Relaxed structures: P42/mnm NiF2(101) on Cmc21 Mg2PN3(100)

1 cell of NiF2(101) on 1 of Mg2PN3(100), with [010] along [001]; the film is strained by +1.8% and +1.5% in the plane and −0.9% along its normal. The learned potential PET-MAD placed the film on the substrate, for up to three pairs of terminations. DFT then relaxed up to 6 Å on each side of the interface, with the rest of the substrate held and the rest of the film rigid, and the same atoms of each slab alone.

The interface (32 F, 16 Mg, 24 N, 16 Ni and 8 P atoms), relaxed in r2SCAN+rVV10:
96
Lattice="4.6866 0 0 0 5.6369 0 0 0 51.2" pbc="T T F"
Mg 2.381 1.897 6.678
Mg 0.037 3.744 6.679
N 4.471 1.73 6.782
N 2.129 3.909 6.783
P 0.104 0.933 8.149
N 1.771 0.615 8.173
P 2.447 4.706 8.15
N 4.113 5.025 8.174
N 4.456 1.713 9.538
N 2.111 3.925 9.538
Mg 2.335 1.876 9.767
Mg 4.677 3.761 9.765
Mg 4.679 0.936 11.44
Mg 2.336 4.701 11.44
N 2.107 1.11 11.663
N 4.45 4.527 11.663
P 2.444 1.905 13.026
N 4.107 2.199 13.026
N 1.763 3.438 13.026
P 0.101 3.732 13.026
N 2.107 1.11 14.389
N 4.45 4.527 14.389
Mg 4.679 0.936 14.611
Mg 2.336 4.701 14.611
Mg 2.336 1.882 16.29
Mg 4.679 3.755 16.29
N 4.45 1.709 16.512
N 2.107 3.928 16.512
N 1.763 0.62 17.875
P 0.101 0.913 17.875
P 2.444 4.724 17.875
N 4.107 5.017 17.875
N 4.45 1.709 19.238
N 2.107 3.928 19.238
Mg 2.33 1.88 19.472
Mg 4.675 3.76 19.466
Mg 2.34 4.71 21.142
Mg 4.671 0.953 21.16
N 2.113 1.117 21.396
N 4.449 4.539 21.373
N 1.779 3.463 22.722
P 0.122 3.758 22.744
P 2.433 1.933 22.761
N 4.1 2.228 22.757
N 2.044 1.142 24.124
N 4.544 4.6 24.091
Mg 4.676 0.987 24.275
Mg 2.319 4.715 24.333
F 2.812 3.473 25.743
F 3.917 0.662 25.993
Ni 2.215 1.654 26.145
Ni 4.53 4.4 26.167
F 0.599 2.672 26.807
F 1.485 5.47 26.759
F 3.772 4.439 28.046
F 2.903 1.675 28.074
Ni 4.512 2.701 28.689
Ni 2.207 5.53 28.673
F 0.677 1.005 29.37
F 1.339 3.841 29.375
F 3.658 2.651 30.49
F 3.056 5.469 30.477
Ni 4.527 0.981 31.187
Ni 2.183 3.8 31.187
F 1.253 2.18 31.947
F 0.77 4.999 31.946
F 3.596 0.881 32.952
F 3.114 3.701 32.953
Ni 2.183 2.082 33.712
Ni 4.527 4.9 33.712
F 1.253 0.462 34.472
F 0.77 3.281 34.471
F 3.114 1.983 35.478
F 3.596 4.8 35.477
Ni 2.183 0.364 36.237
Ni 4.527 3.182 36.237
F 0.77 1.563 36.996
F 1.253 4.381 36.998
F 3.114 0.265 38.003
F 3.596 3.082 38.002
Ni 4.527 1.464 38.763
Ni 2.183 4.283 38.763
F 1.253 2.663 39.523
F 0.77 5.482 39.522
F 3.597 1.381 40.52
F 3.111 4.197 40.52
Ni 2.207 2.581 41.272
Ni 4.502 5.4 41.271
F 1.246 0.966 41.956
F 0.777 3.785 41.953
F 3.127 2.466 43.084
F 3.584 5.285 43.083
Ni 2.042 0.808 43.726
Ni 4.67 3.627 43.723
F 0.83 2.101 44.484
F 1.196 4.918 44.483

The strained slab of P42/mnm NiF2(101) alone (32 F and 16 Ni atoms), relaxed in r2SCAN+rVV10:
48
Lattice="4.6866 0 0 0 5.6369 0 0 0 33.6" pbc="T T F"
F 3.564 0.379 7.301
F 3.146 3.197 7.301
Ni 2.294 1.641 8.033
Ni 4.416 4.46 8.035
F 1.243 0.005 8.69
F 0.782 2.825 8.69
F 3.107 1.515 9.815
F 3.603 4.335 9.818
Ni 4.55 2.704 10.492
Ni 2.16 5.523 10.492
F 0.761 1.078 11.238
F 1.26 3.898 11.239
F 3.615 2.628 12.264
F 3.093 5.45 12.266
Ni 4.528 0.997 13.005
Ni 2.184 3.816 13.005
F 1.253 2.196 13.766
F 0.771 5.015 13.764
F 3.596 0.898 14.77
F 3.115 3.717 14.771
Ni 2.184 2.098 15.531
Ni 4.528 4.916 15.531
F 1.253 0.478 16.291
F 0.771 3.297 16.29
F 3.115 1.999 17.297
F 3.596 4.817 17.296
Ni 2.184 0.38 18.056
Ni 4.528 3.198 18.056
F 0.771 1.579 18.815
F 1.253 4.397 18.816
F 3.115 0.281 19.822
F 3.596 3.099 19.821
Ni 4.528 1.481 20.581
Ni 2.184 4.299 20.581
F 1.253 2.679 21.341
F 0.771 5.498 21.34
F 3.597 1.397 22.338
F 3.111 4.214 22.338
Ni 2.208 2.597 23.091
Ni 4.502 5.416 23.09
F 1.246 0.983 23.774
F 0.777 3.802 23.771
F 3.127 2.482 24.903
F 3.584 5.301 24.902
Ni 2.043 0.824 25.544
Ni 4.671 3.643 25.542
F 0.83 2.117 26.302
F 1.196 4.935 26.302
